Relaxed structures: BeCu2SiTe4

The amount of Cd in BeCu2SiTe4 was varied, by putting it in place of one Cu atom in cells of 32 and 16 atoms. In each cell the atoms and the lattice relaxed.

BeCu2SiTe4 (I-42m), relaxed in r2SCAN+D3(BJ)-ATM:
{"group": "I-42m", "cell": {"a": 5.782, "c": 11.843}, "sites": [["Be", "2a", 0, 0, 0], ["Cu", "4d", 0, 0.5, 0.25], ["Si", "2b", 0, 0, 0.5], ["Te", "8i", 0.244, 0.244, 0.8757]]}

Cd substituting for Cu in BeCu2SiTe4 (I-42m), 12.5% Cd, relaxed in r2SCAN:
{"group": "I-4", "cell": {"a": 8.323, "c": 23.878}, "sites": [["Be", "8g", 0.2434, 0.2523, 0.1221], ["Cd", "2d", 0, 0.5, 0.75], ["Cu", "2a", 0, 0, 0], ["Cu", "2b", 0, 0, 0.5], ["Cu", "2c", 0, 0.5, 0.25], ["Cu", "4e", 0, 0, 0.2473], ["Cu", "4f", 0, 0.5, 0.5021], ["Si", "8g", 0.2437, 0.7488, 0.1236], ["Te", "8g", 0.0055, 0.7473, 0.4394], ["Te", "8g", 0.0069, 0.7516, 0.9375], ["Te", "8g", 0.011, 0.2323, 0.6815], ["Te", "8g", 0.0113, 0.2519, 0.1869]]}

Cd substituting for Cu in BeCu2SiTe4 (I-42m), 12.5% Cd, relaxed in PBEsol:
{"group": "I-4", "cell": {"a": 8.271, "c": 23.563}, "sites": [["Be", "8g", 0.2434, 0.2525, 0.122], ["Cd", "2d", 0, 0.5, 0.75], ["Cu", "2a", 0, 0, 0], ["Cu", "2b", 0, 0, 0.5], ["Cu", "2c", 0, 0.5, 0.25], ["Cu", "4e", 0, 0, 0.2472], ["Cu", "4f", 0, 0.5, 0.5022], ["Si", "8g", 0.2436, 0.7489, 0.1238], ["Te", "8g", 0.0068, 0.7473, 0.4399], ["Te", "8g", 0.0085, 0.7516, 0.9379], ["Te", "8g", 0.0126, 0.2314, 0.6818], ["Te", "8g", 0.013, 0.2521, 0.1874]]}

Cd substituting for Cu in BeCu2SiTe4 (I-42m), 12.5% Cd, relaxed in r2SCAN+D3(BJ)-ATM:
{"group": "I-4", "cell": {"a": 8.282, "c": 23.756}, "sites": [["Be", "8g", 0.2433, 0.2523, 0.1221], ["Cd", "2d", 0, 0.5, 0.75], ["Cu", "2a", 0, 0, 0], ["Cu", "2b", 0, 0, 0.5], ["Cu", "2c", 0, 0.5, 0.25], ["Cu", "4e", 0, 0, 0.2473], ["Cu", "4f", 0, 0.5, 0.5022], ["Si", "8g", 0.2436, 0.7487, 0.1237], ["Te", "8g", 0.0059, 0.7472, 0.4394], ["Te", "8g", 0.0073, 0.7516, 0.9374], ["Te", "8g", 0.0114, 0.2322, 0.6815], ["Te", "8g", 0.0117, 0.252, 0.187]]}

Cd substituting for Cu in BeCu2SiTe4 (I-42m), 25% Cd, relaxed in r2SCAN:
16
Lattice="-2.9504 -2.9452 -6.0011 -2.9504 -2.9452 6.0011 -6.0086 5.9985 0" pbc="T T T"
Te -7.653 1.552 -4.632
Te -4.374 -1.527 -4.495
Cu -5.928 -2.918 -2.999
Cd -5.982 3.026 -2.979
Cu -8.932 0.081 -2.932
Te -4.494 -4.461 -1.521
Te -7.361 -1.376 -1.521
Te -1.556 -1.318 -1.407
Te -4.399 1.372 -1.407
Be -5.929 -5.818 -0.009
Si -3.021 -2.95 0.046
Si -8.834 -2.886 0.046
Be -5.927 -0.018 -0.009
Te -7.261 1.555 1.369
Te -4.531 -1.365 1.506
Cu -5.928 -2.918 2.94

Cd substituting for Cu in BeCu2SiTe4 (I-42m), 25% Cd, relaxed in PBEsol:
16
Lattice="-2.9308 -2.9251 -5.9251 -2.9308 -2.9251 5.9251 -5.9652 5.9539 0" pbc="T T T"
Te -7.612 1.542 -4.567
Te -4.338 -1.527 -4.427
Cu -5.888 -2.899 -2.961
Cu -8.87 0.078 -2.893
Cd -5.939 3.003 -2.94
Te -4.472 -4.438 -1.515
Te -7.303 -1.361 -1.515
Te -1.542 -1.298 -1.393
Te -4.372 1.35 -1.393
Be -5.889 -5.779 -0.014
Si -8.773 -2.865 0.05
Si -3.002 -2.933 0.05
Be -5.886 -0.019 -0.014
Te -7.197 1.538 1.358
Te -4.506 -1.346 1.498
Cu -5.888 -2.899 2.901

Cd substituting for Cu in BeCu2SiTe4 (I-42m), 25% Cd, relaxed in r2SCAN+D3(BJ)-ATM:
16
Lattice="-2.9339 -2.9277 -5.9699 -2.9339 -2.9277 5.9699 -5.9876 5.9754 0" pbc="T T T"
Te -7.624 1.557 -4.61
Te -4.349 -1.518 -4.472
Cu -5.898 -2.898 -2.983
Cd -5.958 3.018 -2.96
Cu -8.891 0.09 -2.917
Te -4.47 -4.435 -1.517
Te -7.326 -1.36 -1.517
Te -1.548 -1.309 -1.4
Te -4.38 1.369 -1.4
Be -5.896 -5.783 -0.012
Be -5.899 -0.013 -0.012
Si -8.789 -2.861 0.051
Si -3.006 -2.934 0.051
Te -7.225 1.55 1.36
Te -4.513 -1.349 1.498
Cu -5.898 -2.898 2.927
